Relaxed point defects in Cd2OS (I-42d)

Each is one defect in a periodic cell, named by the atoms that it adds and removes. Nearby atoms may have rearranged, and its site needn't be the most stable one. Unless it was free, the lattice is the bulk crystal's, which may come from another functional.

One O vacancy (Cd24O11S12, charge +2), relaxed in r2SCAN:
47
Lattice="2.7385 -8.2156 -5.4031 2.7385 8.2156 -5.4031 8.2156 -2.7385 5.4031" pbc="T T T"
O 5.447 -2.857 -7.978
S 8.333 -0.079 -7.985
Cd 6.835 -1.702 -6.739
Cd 4.125 1.689 -6.73
Cd 4.097 -3.966 -6.582
S 5.57 0.06 -5.483
S 5.545 -5.601 -5.387
O 8.2 -2.767 -5.385
O 2.743 -2.728 -5.395
S 10.99 -0.023 -5.314
S 5.275 5.543 -5.331
Cd 3.983 -1.349 -4.206
Cd 9.263 -1.398 -4.061
Cd 7.178 1.372 -4.054
Cd 7.144 -4.126 -4.022
Cd 3.744 4.027 -3.984
Cd 12.234 -4.473 -3.674
Cd 4.209 -6.539 -3.547
O 2.846 0.012 -2.834
S 10.847 2.694 -2.759
S 5.514 2.754 -2.752
O 8.246 -5.503 -2.693
S 5.437 -2.769 -2.71
S 10.934 -2.674 -2.654
O 8.224 -0.013 -2.716
O 2.742 -5.344 -2.591
Cd 9.237 -9.479 -1.765
Cd 1.65 -1.398 -1.815
Cd 4.186 1.076 -1.451
Cd 6.851 -1.112 -1.409
Cd 6.796 4.44 -1.393
Cd 6.917 -6.528 -1.262
Cd 9.565 -4.384 -1.322
Cd 9.572 1.03 -1.341
Cd 4.073 -4.24 -1.163
O 5.513 0.01 -0.058
S 8.211 2.777 -0.11
O 5.475 -5.454 -0.01
S 8.179 -2.745 -0.015
O 10.942 -0.007 -0.005
Cd 4.313 -1.311 1.173
Cd 6.528 -4.065 1.334
Cd 9.862 -1.422 1.271
Cd 6.56 1.418 1.268
Cd 9.891 -6.826 1.36
O 5.352 -2.705 2.586
S 8.291 0.054 2.619

One S vacancy (Cd24O12S11, charge +2), relaxed in r2SCAN:
47
Lattice="2.7385 -8.2156 -5.4031 2.7385 8.2156 -5.4031 8.2156 -2.7385 5.4031" pbc="T T T"
O 5.508 -2.778 -8.092
S 8.071 0.034 -7.984
Cd 3.954 1.95 -6.968
Cd 7.085 -1.953 -6.906
Cd 4.104 -3.869 -6.779
S 5.478 -5.499 -5.418
O 8.29 -2.828 -5.374
O 13.668 -2.728 -5.401
S 10.883 -0.064 -5.387
O 2.744 2.746 -5.394
Cd 3.803 -6.828 -4.084
Cd 7.122 -4.181 -4.067
Cd 3.877 4.102 -4.094
Cd 12.664 -4.12 -4.043
Cd 9.349 -1.488 -3.966
Cd 3.533 -1.573 -3.868
Cd 7.482 1.589 -3.896
S 5.533 -2.599 -2.855
S 5.492 2.612 -2.801
O 8.206 -5.492 -2.689
O 2.785 -5.4 -2.72
O 2.708 0.016 -2.717
O 8.248 -0.02 -2.709
O 8.171 5.474 -2.712
S 11.106 -2.769 -2.572
Cd 9.543 -9.886 -1.35
Cd 9.563 -4.393 -1.372
Cd 4.184 -4.268 -1.415
Cd 1.305 -1.073 -1.35
Cd 6.903 4.267 -1.38
Cd 6.863 -6.572 -1.338
Cd 6.803 -1.011 -1.337
Cd 4.088 1.059 -1.339
Cd 9.555 1.129 -1.298
O 5.515 -5.382 -0.05
S 8.241 -2.676 -0.093
O 10.939 -5.501 -0.048
S 2.746 -2.698 -0.032
O 5.426 -0.004 0.043
S 8.22 2.725 0.083
Cd 9.806 -6.889 1.253
Cd 6.63 -3.968 1.305
Cd 9.831 -1.348 1.344
Cd 4.31 -1.32 1.42
Cd 6.549 1.328 1.388
S 8.192 -5.487 2.656
S 8.191 -0.031 2.724

One Cd vacancy (Cd23O12S12, charge -1, atomic moments summing to 0.7 μB), relaxed in r2SCAN:
47
Lattice="2.7385 -8.2156 -5.4031 2.7385 8.2156 -5.4031 8.2156 -2.7385 5.4031" pbc="T T T"
O 5.499 -2.756 -8.062
O 5.352 2.882 -7.927
Cd 6.912 -1.532 -6.862
Cd 4.21 -3.897 -6.668
Cd 4.106 1.634 -6.745
O 8.208 -2.703 -5.47
O 2.77 -2.771 -5.407
S 5.495 -0.022 -5.394
O 8.222 2.748 -5.379
S 5.368 -5.637 -5.2
Cd 7.108 -4.135 -4.157
Cd 9.306 -1.388 -4.054
Cd 3.832 4.112 -4.066
Cd 12.672 -4.07 -4.031
Cd 3.844 -1.405 -4.035
Cd 7.126 1.374 -4.042
S 5.378 -8.003 -2.89
O 8.216 -5.444 -2.716
S 10.946 -2.757 -2.696
S 5.532 -2.746 -2.706
O 2.762 -0.02 -2.704
O 8.234 0.001 -2.703
S 5.44 2.716 -2.666
Cd 6.791 -6.536 -1.416
Cd 4.129 -4.401 -1.363
Cd 1.377 -1.147 -1.377
Cd 9.619 1.109 -1.357
Cd 6.875 4.374 -1.358
Cd 9.616 -9.877 -1.329
Cd 9.599 -4.42 -1.336
Cd 6.856 -1.072 -1.346
Cd 4.033 1.104 -1.266
O 10.84 5.265 -0.186
S 8.149 -8.217 -0.083
S 2.774 -2.728 0.038
S 8.228 -2.738 0.002
O 5.491 0.004 0.006
O 10.928 -0.009 0.033
S 8.219 2.727 0.023
Cd 9.945 -6.988 1.289
Cd 6.569 -4.091 1.375
Cd 9.856 -1.379 1.386
Cd 4.348 -1.292 1.4
Cd 6.568 1.375 1.365
S 8.239 -5.542 2.594
O 5.449 -2.707 2.684
S 8.233 0.032 2.735

One interstitial O atom (Cd24O13S12, charge -2), relaxed in r2SCAN:
49
Lattice="2.7385 -8.2156 -5.4031 2.7385 8.2156 -5.4031 8.2156 -2.7385 5.4031" pbc="T T T"
O 5.521 -2.709 -8.057
S 8.202 0.016 -8.062
Cd 6.843 -1.597 -6.685
Cd 4.105 1.753 -6.748
Cd 4.253 -3.814 -6.633
O 2.782 -8.199 -5.361
O 8.199 -2.716 -5.392
S 5.399 0.012 -5.429
S 10.932 -0.001 -5.384
O 2.829 2.76 -5.352
S 5.605 -5.462 -5.311
O 2.825 -2.771 -5.322
Cd 3.871 -6.801 -4.067
Cd 7.094 1.354 -4.125
Cd 7.287 -4.144 -3.982
Cd 12.648 -4.037 -3.959
Cd 9.318 -1.387 -4.019
Cd 3.771 -1.291 -4.002
Cd 3.832 4.127 -4.039
O 8.174 0.005 -2.868
O 8.346 -5.643 -2.803
S 5.529 -2.7 -2.762
O 2.604 0.085 -2.771
O 2.769 -5.444 -2.721
S 5.503 2.758 -2.714
S 10.959 -2.698 -2.62
S 10.903 2.635 -2.593
Cd 6.913 -6.524 -1.383
Cd 9.714 -4.591 -1.431
Cd 4.147 -4.321 -1.393
Cd 1.322 -1.062 -1.404
Cd 4.041 1.098 -1.429
Cd 6.803 4.464 -1.394
Cd 9.535 -9.927 -1.287
Cd 6.899 -1.142 -1.312
Cd 9.43 1.063 -1.253
O 5.452 -5.494 -0.067
S 8.224 -3.155 -0.051
O 5.301 -0.006 -0.071
S 2.722 -2.712 -0.036
O 8.158 -0.079 0.029
S 8.219 3.051 0.034
Cd 9.59 -1.283 1.202
Cd 6.783 1.179 1.192
Cd 4.361 -1.334 1.326
Cd 9.83 -6.826 1.356
Cd 6.535 -4.215 1.405
O 5.477 -2.715 2.652
S 8.254 0.009 3.048

One interstitial O atom (Cd24O13S12, charge -1, atomic moments summing to 0.8 μB), loosely relaxed in r2SCAN:
49
Lattice="2.7385 -8.2156 -5.4031 2.7385 8.2156 -5.4031 8.2156 -2.7385 5.4031" pbc="T T T"
O 5.52 -2.703 -8.089
S 8.202 0.014 -8.089
Cd 4.203 -3.815 -6.728
Cd 6.839 -1.597 -6.703
Cd 4.15 1.727 -6.735
O 2.773 -8.174 -5.411
S 5.541 -5.454 -5.379
O 2.806 -2.789 -5.37
O 8.2 -2.682 -5.37
S 5.445 0.013 -5.381
S 10.954 -0.008 -5.399
O 2.838 2.74 -5.352
O 8.19 2.685 -5.428
Cd 3.859 -6.807 -4.07
Cd 7.201 -4.11 -4.017
Cd 12.661 -4.018 -3.989
Cd 3.808 -1.358 -4.021
Cd 9.332 -1.369 -3.992
Cd 7.134 1.327 -4.035
Cd 3.861 4.122 -4.038
O 8.277 -5.586 -2.795
O 2.64 0.03 -2.775
O 2.775 -5.447 -2.719
S 5.521 -2.708 -2.705
O 8.216 -0.015 -2.709
S 5.511 2.754 -2.695
S 10.981 -2.7 -2.616
S 10.899 2.638 -2.609
Cd 6.886 -6.544 -1.375
Cd 9.69 -4.561 -1.447
Cd 4.15 -4.362 -1.363
Cd 1.324 -1.087 -1.407
Cd 4.037 1.096 -1.442
Cd 6.787 4.499 -1.391
Cd 9.539 -9.915 -1.343
Cd 6.912 -1.158 -1.236
Cd 9.477 1.091 -1.169
O 5.327 0.002 -0.087
S 8.223 -3.115 -0.048
S 2.726 -2.723 -0.044
S 8.216 3.045 0.023
O 8.165 -0.067 0.2
Cd 9.723 -1.392 1.19
Cd 6.644 1.323 1.154
Cd 4.351 -1.337 1.305
Cd 9.839 -6.824 1.368
Cd 6.526 -4.214 1.406
O 5.464 -2.71 2.637
S 8.211 0.021 2.84

One interstitial S atom (Cd24O12S13, charge -2), loosely relaxed in r2SCAN:
49
Lattice="2.7385 -8.2156 -5.4031 2.7385 8.2156 -5.4031 8.2156 -2.7385 5.4031" pbc="T T T"
O 5.796 -2.587 -7.896
Cd 4.259 1.51 -6.92
Cd 4.187 -3.871 -6.85
Cd 6.948 -1.393 -6.603
Cd 11.907 -2.091 -6.459
O 2.917 2.588 -5.716
S 5.508 -5.508 -5.445
O 2.812 -2.807 -5.425
O 2.711 8.067 -5.315
O 8.15 -2.654 -5.249
S 10.809 -0.055 -5.22
S 5.521 0.096 -5.249
Cd 3.837 -6.906 -4.157
Cd 3.826 4.177 -4.234
Cd 3.84 -1.393 -4.071
Cd 12.666 -4.358 -4.014
Cd 7.157 -4.192 -4.043
Cd 7.267 1.445 -3.976
Cd 9.274 -1.438 -3.81
S 5.356 2.708 -2.906
O 2.849 -5.479 -2.794
O 2.742 0.019 -2.766
O 7.958 5.427 -2.815
S 5.558 -8.09 -2.709
O 8.317 -5.51 -2.707
S 11.033 -2.89 -2.734
S 5.516 -2.75 -2.704
O 8.234 0.062 -2.582
Cd 6.353 4.545 -1.567
Cd 1.309 -1.002 -1.433
Cd 4.146 1.09 -1.424
Cd 6.966 -6.549 -1.304
Cd 4.105 -4.386 -1.344
Cd 9.638 -4.415 -1.318
Cd 6.872 -1.096 -1.315
Cd 9.619 1.204 -1.239
S 7.966 3.154 -0.359
S 2.784 -2.618 -0.079
O 5.529 -5.438 -0.016
S 8.264 -2.752 -0.001
O 5.562 0.116 -0.041
Cd 9.878 -6.903 1.296
Cd 9.874 -1.252 1.347
Cd 4.462 -1.219 1.308
Cd 6.539 -4.028 1.387
Cd 6.833 1.369 1.367
S 9.525 1.268 1.45
S 8.236 -5.456 2.63
S 7.74 -0.499 3.035

O in place of one Cd atom (Cd23O13S12, charge +2), loosely relaxed in r2SCAN:
48
Lattice="2.7385 -8.2156 -5.4031 2.7385 8.2156 -5.4031 8.2156 -2.7385 5.4031" pbc="T T T"
S 7.746 -0.09 -8.444
O 5.379 -2.958 -8.006
O 5.331 2.961 -7.999
Cd 4.135 1.683 -6.785
Cd 6.68 -1.799 -6.72
Cd 4.133 -4.05 -6.501
O 8.212 -2.692 -5.464
S 5.536 0.031 -5.456
S 10.783 0.079 -5.466
O 2.756 -2.723 -5.379
S 5.455 5.412 -5.446
S 5.491 -5.561 -5.105
O 3.176 7.753 -4.93
O 3.992 -7.733 -4.197
Cd 7.188 -4.067 -4.069
Cd 3.887 -1.341 -4.07
Cd 7.151 1.405 -4.057
Cd 9.221 -1.349 -4.043
Cd 3.793 4.057 -4.05
Cd 12.457 -4.281 -3.806
O 8.297 -5.438 -2.725
S 5.535 -2.672 -2.702
S 10.927 -2.664 -2.717
O 2.799 0.029 -2.703
O 8.22 0.053 -2.696
S 5.468 2.718 -2.711
Cd 9.343 -9.597 -1.594
Cd 4.152 -4.384 -1.48
Cd 1.45 -1.169 -1.495
Cd 6.887 -6.322 -1.371
Cd 9.628 1.086 -1.355
Cd 6.81 4.389 -1.397
Cd 9.656 -4.348 -1.333
Cd 6.849 -0.997 -1.341
Cd 4.039 1.212 -1.279
S 8.247 2.79 -0.063
O 5.444 -5.44 -0.045
S 8.192 -2.719 -0.047
O 10.941 -0.027 -0.008
O 5.467 0.065 0.024
Cd 4.329 -1.361 1.16
Cd 9.83 -6.846 1.311
Cd 6.509 -4.032 1.312
Cd 9.88 -1.428 1.303
Cd 6.639 1.413 1.324
S 8.139 -5.416 2.649
O 5.349 -2.664 2.621
S 8.289 -0.009 2.689

O in place of one Cd atom (Cd23O13S12, charge -2), loosely relaxed in r2SCAN:
48
Lattice="2.7385 -8.2156 -5.4031 2.7385 8.2156 -5.4031 8.2156 -2.7385 5.4031" pbc="T T T"
Cd 4.864 -1.025 -9.312
O 6.703 0.259 -8.775
O 5.534 -2.751 -8.018
S 8.055 -0.059 -8.005
O 5.315 2.981 -7.968
Cd 4.157 1.68 -6.776
Cd 4.212 -3.938 -6.696
Cd 6.856 -1.782 -6.558
O 2.773 -2.763 -5.448
S 5.491 0.008 -5.361
O 2.75 2.783 -5.399
O 8.327 -2.79 -5.302
S 5.365 -5.596 -5.193
Cd 7.1 -4.181 -4.109
Cd 3.823 -1.396 -4.066
Cd 7.149 1.414 -4.056
Cd 3.842 4.152 -4.053
Cd 9.374 -1.34 -3.99
O 2.765 0.032 -2.763
O 8.229 -5.473 -2.7
S 5.537 -2.694 -2.715
S 11.025 -2.733 -2.703
O 8.261 0.069 -2.688
S 5.504 2.783 -2.665
Cd 6.694 -6.441 -1.458
Cd 1.304 -1.108 -1.536
Cd 9.512 -9.793 -1.438
Cd 9.645 -4.4 -1.398
Cd 4.054 -4.289 -1.391
Cd 6.849 -0.998 -1.367
Cd 4.001 1.189 -1.311
Cd 9.626 1.234 -1.327
Cd 6.99 4.367 -1.289
O 10.622 5.161 -0.481
S 8.065 -8.176 -0.17
S 8.237 -2.708 -0.072
O 5.414 -5.381 -0.014
S 2.671 -2.623 -0.025
O 5.458 0.061 -0.028
S 8.348 2.819 0.154
Cd 9.901 -7 1.192
Cd 6.542 -4.014 1.324
Cd 9.865 -1.337 1.309
Cd 4.28 -1.242 1.332
Cd 6.604 1.428 1.289
S 8.187 -5.541 2.454
O 5.366 -2.682 2.598
S 8.224 0.04 2.666

O in place of one Cd atom (Cd23O13S12, charge -4), loosely relaxed in r2SCAN:
48
Lattice="2.7385 -8.2156 -5.4031 2.7385 8.2156 -5.4031 8.2156 -2.7385 5.4031" pbc="T T T"
O 5.615 -2.627 -8.176
O 5.309 3.27 -7.548
Cd 4.202 1.517 -7.12
Cd 7.087 -1.548 -6.85
Cd 4.281 -3.751 -6.845
S 5.519 -0.045 -5.456
O 2.805 -2.926 -5.36
O 8.384 -2.642 -5.416
O 2.799 2.698 -5.419
S 5.478 -5.39 -5.337
O 8.238 2.819 -5.258
Cd 3.889 4.141 -4.169
Cd 7.219 -4.016 -4.147
Cd 3.892 -1.469 -4.11
O 12.578 -1.43 -4.09
Cd 7.183 1.296 -4.051
Cd 12.903 -3.661 -3.996
Cd 9.727 -1.347 -4.043
S 5.154 -7.99 -3.021
O 2.855 -0.037 -2.756
O 8.124 -5.462 -2.724
S 5.618 -2.657 -2.656
O 8.358 -0.024 -2.706
S 5.51 2.717 -2.686
S 10.731 -3.07 -2.449
Cd 6.455 -6.439 -1.585
Cd 1.478 -1.421 -1.637
Cd 9.748 1.171 -1.376
Cd 6.969 -0.997 -1.287
Cd 6.975 4.33 -1.29
Cd 4.036 1.118 -1.241
Cd 9.384 -4.677 -1.069
Cd 4.217 -4.169 -1.141
Cd 9.699 -9.82 -1.017
O 10.726 4.792 -0.665
S 7.965 -8.008 -0.386
O 5.528 0.052 0.048
S 8.17 -2.74 0.138
S 8.335 2.714 0.087
S 2.856 -2.523 0.184
Cd 10.213 -7.461 1.182
Cd 9.936 -1.359 1.354
Cd 6.637 1.424 1.422
Cd 6.604 -4.101 1.636
Cd 4.419 -1.118 1.639
S 8.343 -5.766 2.325
O 5.477 -2.64 2.796
S 8.276 0.002 2.77

O in place of one Cd atom (Cd23O13S12, charge +1, atomic moments summing to 0.8 μB), loosely relaxed in r2SCAN:
48
Lattice="2.7385 -8.2156 -5.4031 2.7385 8.2156 -5.4031 8.2156 -2.7385 5.4031" pbc="T T T"
S 7.974 -0.089 -8.316
O 5.413 -2.918 -7.958
O 5.285 2.952 -8.027
Cd 4.109 1.694 -6.77
Cd 6.727 -1.735 -6.699
Cd 4.135 -4.01 -6.483
O 8.248 -2.682 -5.461
S 5.454 5.337 -5.451
S 5.483 0.026 -5.442
S 5.466 -5.582 -5.113
O 3.362 7.644 -4.746
Cd 7.166 -4.058 -4.118
Cd 3.841 -1.347 -4.063
Cd 9.273 -1.34 -4.054
Cd 7.133 1.388 -4.092
O 4.073 -7.742 -4.017
Cd 3.781 4.059 -4
Cd 12.491 -4.233 -3.755
O 8.25 -5.449 -2.757
S 5.524 -2.676 -2.728
S 10.9 -2.671 -2.687
O 2.762 0.02 -2.679
O 8.245 0.068 -2.718
S 5.491 2.717 -2.699
Cd 9.266 -9.506 -1.723
Cd 6.743 -6.416 -1.543
Cd 4.134 -4.4 -1.521
Cd 1.465 -1.181 -1.423
Cd 6.857 -0.998 -1.39
Cd 6.838 4.389 -1.392
Cd 9.578 -4.379 -1.344
Cd 9.619 1.109 -1.341
Cd 4.035 1.214 -1.286
S 8.02 -8.101 -0.121
O 5.435 -5.471 -0.091
O 10.93 -5.454 0.014
S 8.175 -2.706 -0.039
O 10.923 -0.009 0.021
O 5.489 0.061 -0.008
S 8.288 2.834 -0.026
Cd 4.342 -1.403 1.092
Cd 9.777 -6.829 1.299
Cd 6.509 -4.087 1.262
Cd 9.865 -1.432 1.318
Cd 6.631 1.44 1.285
O 5.361 -2.698 2.582
S 8.139 -5.388 2.675
S 8.291 0.049 2.678

O in place of one Cd atom (Cd23O13S12, charge -1, atomic moments summing to 0.7 μB), loosely relaxed in r2SCAN:
48
Lattice="2.7385 -8.2156 -5.4031 2.7385 8.2156 -5.4031 8.2156 -2.7385 5.4031" pbc="T T T"
O 6.721 0.313 -8.83
S 8.023 -0.052 -8.057
O 5.483 -2.765 -8.041
O 5.31 2.972 -7.959
Cd 4.148 1.678 -6.759
Cd 4.173 -3.949 -6.676
Cd 6.806 -1.842 -6.586
O 2.758 -2.754 -5.432
S 5.536 0.004 -5.403
O 2.747 2.767 -5.381
O 8.314 -2.76 -5.332
S 5.376 -5.577 -5.184
Cd 7.094 -4.136 -4.105
Cd 3.841 -1.381 -4.08
Cd 12.904 -3.884 -3.959
Cd 9.36 -1.338 -3.986
Cd 7.153 1.414 -4.05
Cd 3.832 4.121 -4.033
O 2.781 0.036 -2.763
O 8.24 -5.436 -2.717
S 5.527 -2.673 -2.689
S 11.007 -2.721 -2.687
O 8.264 0.077 -2.684
S 5.508 2.776 -2.665
Cd 6.754 -6.398 -1.458
Cd 1.331 -1.096 -1.531
Cd 9.55 -9.803 -1.399
Cd 9.633 -4.377 -1.369
Cd 4.05 -4.284 -1.398
Cd 6.858 -0.979 -1.369
Cd 3.991 1.212 -1.311
Cd 9.644 1.203 -1.323
Cd 6.961 4.372 -1.297
O 10.742 5.246 -0.377
S 8.037 -8.18 -0.188
S 8.205 -2.703 -0.054
O 5.417 -5.405 -0.042
S 2.664 -2.62 0.014
O 5.457 0.089 -0.014
S 8.338 2.815 0.114
Cd 9.888 -6.996 1.203
Cd 4.43 -1.373 1.211
Cd 6.554 -4.064 1.326
Cd 9.85 -1.35 1.32
Cd 6.615 1.448 1.306
S 8.205 -5.534 2.498
O 5.402 -2.688 2.626
S 8.211 0.039 2.668

O in place of one Cd atom (Cd23O13S12, charge -3, atomic moments summing to 0.9 μB), loosely relaxed in r2SCAN:
48
Lattice="2.7385 -8.2156 -5.4031 2.7385 8.2156 -5.4031 8.2156 -2.7385 5.4031" pbc="T T T"
O 5.594 -2.57 -8.144
O 5.306 3.089 -7.659
Cd 4.289 -3.756 -6.846
Cd 7.052 -1.489 -6.812
Cd 4.099 1.617 -6.76
O 2.806 -2.898 -5.393
O 8.284 -2.661 -5.38
S 5.509 -0.028 -5.355
S 5.399 -5.417 -5.319
O 2.739 2.78 -5.34
O 8.241 2.79 -5.252
O 13.234 -1.549 -4.551
Cd 7.14 -4.084 -4.124
Cd 3.876 -1.494 -4.072
Cd 3.872 4.189 -4.084
Cd 12.958 -3.677 -4.035
Cd 9.422 -1.311 -3.983
Cd 7.132 1.374 -3.977
S 5.276 -7.968 -2.914
O 2.832 -0.023 -2.759
O 8.179 -5.432 -2.679
S 10.884 -2.832 -2.567
S 5.572 -2.711 -2.625
O 8.263 0.038 -2.613
S 5.467 2.774 -2.631
Cd 1.494 -1.438 -1.69
Cd 6.657 -6.504 -1.425
Cd 6.899 -1.036 -1.254
Cd 9.679 1.26 -1.326
Cd 6.949 4.398 -1.267
Cd 9.685 -9.859 -1.247
Cd 9.546 -4.526 -1.197
Cd 4.184 -4.304 -1.188
Cd 3.994 1.137 -1.241
O 10.624 4.684 -0.804
S 8.058 -8.156 -0.179
O 5.482 0.06 0.034
S 8.213 -2.754 0.102
S 2.826 -2.591 0.11
S 8.295 2.798 0.147
Cd 10.343 -7.55 1.082
Cd 9.886 -1.344 1.388
Cd 6.582 1.443 1.375
Cd 6.653 -4.137 1.612
Cd 4.373 -1.173 1.556
S 8.359 -5.819 2.343
O 5.458 -2.675 2.722
S 8.241 0.06 2.723

S in place of one Cd atom (Cd23O12S13, charge +4), loosely relaxed in r2SCAN:
48
Lattice="2.7385 -8.2156 -5.4031 2.7385 8.2156 -5.4031 8.2156 -2.7385 5.4031" pbc="T T T"
O 5.461 -2.871 -7.978
Cd 6.767 -1.633 -6.78
Cd 4.077 -3.956 -6.64
Cd 3.933 1.411 -6.569
S 10.703 0.059 -5.525
O 8.124 -2.701 -5.446
S 5.611 0.074 -5.391
S 5.421 -5.762 -5.284
O 8.236 2.802 -5.26
S 5.317 5.5 -5.171
O 3.379 -7.805 -5.003
Cd 3.902 -1.354 -4.178
S 4.085 -6.859 -4.126
Cd 9.136 -1.312 -4.073
Cd 7.146 -4.048 -4.035
Cd 3.731 3.928 -3.951
Cd 7.133 1.464 -3.906
Cd 12.441 -4.394 -3.827
O 3.236 -5.946 -3.366
S 11 -2.611 -2.913
S 5.312 -7.905 -2.82
O 8.247 -5.438 -2.779
O 2.793 -0.039 -2.77
S 5.399 -2.784 -2.737
O 8.14 5.536 -2.697
O 8.151 -0.016 -2.644
S 10.965 2.634 -2.594
S 5.423 2.754 -2.557
Cd 9.377 -9.561 -1.555
Cd 9.661 -4.269 -1.526
Cd 1.607 -1.297 -1.534
Cd 6.817 -6.256 -1.364
Cd 4.211 0.916 -1.429
Cd 6.84 -1.173 -1.324
Cd 9.541 0.977 -1.292
Cd 6.82 4.445 -1.315
Cd 4.261 -4.072 -0.962
O 10.957 -5.419 -0.097
S 8.248 2.778 -0.087
S 8.196 -2.865 -0.025
O 10.9 -0.084 0.044
O 5.497 -0.042 0.039
Cd 9.557 -6.612 0.996
Cd 9.777 -1.489 1.347
Cd 4.347 -1.328 1.332
Cd 6.602 1.416 1.271
Cd 6.636 -4.089 1.54
S 8.261 0.026 2.66

S in place of one Cd atom (Cd23O12S13, charge +2), loosely relaxed in r2SCAN:
48
Lattice="2.7385 -8.2156 -5.4031 2.7385 8.2156 -5.4031 8.2156 -2.7385 5.4031" pbc="T T T"
O 5.491 -2.754 -8.071
Cd 4.121 -3.845 -6.773
Cd 6.793 -1.558 -6.811
Cd 3.803 1.408 -6.528
O 8.168 -2.632 -5.481
S 5.526 0.073 -5.392
O 8.245 2.745 -5.283
S 5.446 5.423 -5.341
S 5.441 -5.591 -5.206
Cd 12.682 -4.17 -4.125
Cd 3.845 -1.369 -4.085
Cd 9.214 -1.247 -4.079
Cd 7.227 -3.987 -4.043
Cd 3.803 4.041 -4.009
S 4.021 -6.59 -3.94
Cd 7.064 1.472 -3.919
S 5.35 -7.899 -2.893
O 3.471 -5.601 -2.934
S 10.995 -2.651 -2.906
O 8.229 -5.405 -2.718
S 5.511 -2.686 -2.732
O 2.744 -0.039 -2.725
O 8.163 0.028 -2.665
S 11.023 2.523 -2.712
O 8.176 5.459 -2.696
S 5.351 2.734 -2.534
Cd 9.664 -4.251 -1.486
Cd 6.837 -6.379 -1.353
Cd 1.405 -1.212 -1.433
Cd 6.872 -1.092 -1.282
Cd 4.095 0.927 -1.327
Cd 9.514 1.083 -1.283
Cd 6.839 4.398 -1.311
Cd 4.307 -4.22 -1.177
S 8.057 -8.294 -0.254
O 10.934 5.224 -0.184
O 10.983 -5.418 -0.094
S 8.228 -2.8 0.023
S 8.157 2.726 0.039
O 5.464 -0.035 0.069
O 10.854 -0.017 0.086
Cd 9.578 -6.713 0.875
Cd 4.401 -1.441 1.336
Cd 6.553 1.351 1.401
Cd 6.652 -4.146 1.503
Cd 9.758 -1.386 1.463
S 8.175 0.006 2.803
Cd 6.894 -1.773 4.089

Cd in place of one O atom (Cd25O11S12, charge +2), relaxed in r2SCAN:
48
Lattice="2.7385 -8.2156 -5.4031 2.7385 8.2156 -5.4031 8.2156 -2.7385 5.4031" pbc="T T T"
O 5.5 2.748 -8.037
O 5.506 -2.958 -7.899
S 8.396 -0.162 -7.882
Cd 4.153 1.636 -6.674
Cd 6.755 -1.672 -6.648
Cd 4.139 -3.984 -6.425
S 5.196 5.581 -5.522
O 8.238 -2.73 -5.38
S 5.647 -5.572 -5.286
O 2.744 -2.712 -5.344
S 5.42 -0.033 -5.308
Cd 12.806 -2.247 -4.835
Cd 9.322 -1.341 -4.105
Cd 7.15 1.36 -4.076
Cd 7.182 -4.026 -3.959
Cd 3.865 4.051 -4.025
Cd 3.728 -1.341 -3.91
Cd 12.211 -4.915 -3.718
Cd 4.274 -6.682 -3.57
S 11.103 -2.75 -2.817
O 8.274 -0.002 -2.751
O 8.272 -5.465 -2.663
S 5.432 -2.738 -2.665
S 5.523 2.734 -2.719
O 2.58 0.026 -2.618
Cd 4.116 1.064 -1.452
Cd 6.794 4.54 -1.472
Cd 6.869 -1.055 -1.416
Cd 9.638 1.086 -1.406
Cd 6.966 -6.551 -1.268
Cd 9.645 -4.382 -1.328
Cd 4.051 -4.268 -1.211
Cd 1.028 -0.801 -1.241
S 8.102 2.756 -0.216
O 5.474 -5.498 -0.054
S 8.259 -2.698 -0.067
O 5.454 -0.027 -0.064
S 8.44 -8.308 0.001
O 10.963 0.013 -0.025
Cd 4.207 -1.392 1.104
Cd 6.6 -4.115 1.243
Cd 6.423 1.454 1.201
Cd 9.886 -1.362 1.309
Cd 9.897 -6.767 1.476
O 5.393 -2.71 2.468
S 8.35 0.298 2.518
S 8.192 -5.389 2.698
Cd 6.722 -1.307 3.336

Cd in place of one O atom (Cd25O11S12, charge +4), loosely relaxed in r2SCAN:
48
Lattice="2.7385 -8.2156 -5.4031 2.7385 8.2156 -5.4031 8.2156 -2.7385 5.4031" pbc="T T T"
O 5.43 2.688 -8.14
O 5.409 -2.86 -7.885
S 8.475 -0.191 -7.926
Cd 6.842 -1.72 -6.729
Cd 4.123 -4.048 -6.493
Cd 4.203 1.781 -6.372
S 5.598 -5.699 -5.419
O 8.232 -2.771 -5.389
O 2.785 -2.706 -5.418
S 5.675 0.065 -5.447
S 5.23 5.453 -5.409
Cd 4.011 -1.31 -4.221
Cd 7.171 -4.167 -4.094
Cd 12.509 -1.484 -4.018
Cd 9.155 -1.384 -4.04
Cd 7.225 1.443 -4.002
Cd 3.713 4.077 -3.903
Cd 12.099 -4.659 -3.576
Cd 4.484 -6.565 -3.448
O 2.834 0.004 -2.871
O 8.269 -5.547 -2.752
S 5.42 -2.849 -2.79
S 5.511 2.785 -2.765
O 8.223 0.004 -2.689
S 10.8 2.713 -2.727
S 10.947 -2.652 -2.523
Cd 1.623 -1.348 -1.806
Cd 6.826 -1.182 -1.474
Cd 4.237 1.037 -1.537
Cd 6.801 4.489 -1.456
Cd 6.9 -6.466 -1.342
Cd 9.515 -4.516 -1.306
Cd 9.526 1.05 -1.284
Cd 4.081 -4.26 -1.207
O 5.489 -5.465 -0.064
S 8.232 -2.763 -0.095
O 5.505 -0.061 -0.124
S 8.164 2.837 -0.124
S 8.297 -8.262 0.028
O 10.882 0.053 0.081
Cd 4.263 -1.384 1.044
Cd 6.53 1.373 1.157
Cd 6.573 -4.058 1.255
Cd 9.803 -1.422 1.303
Cd 9.888 -6.61 1.412
O 5.345 -2.733 2.477
S 8.291 0.13 2.594
Cd 6.478 -1.24 3.409
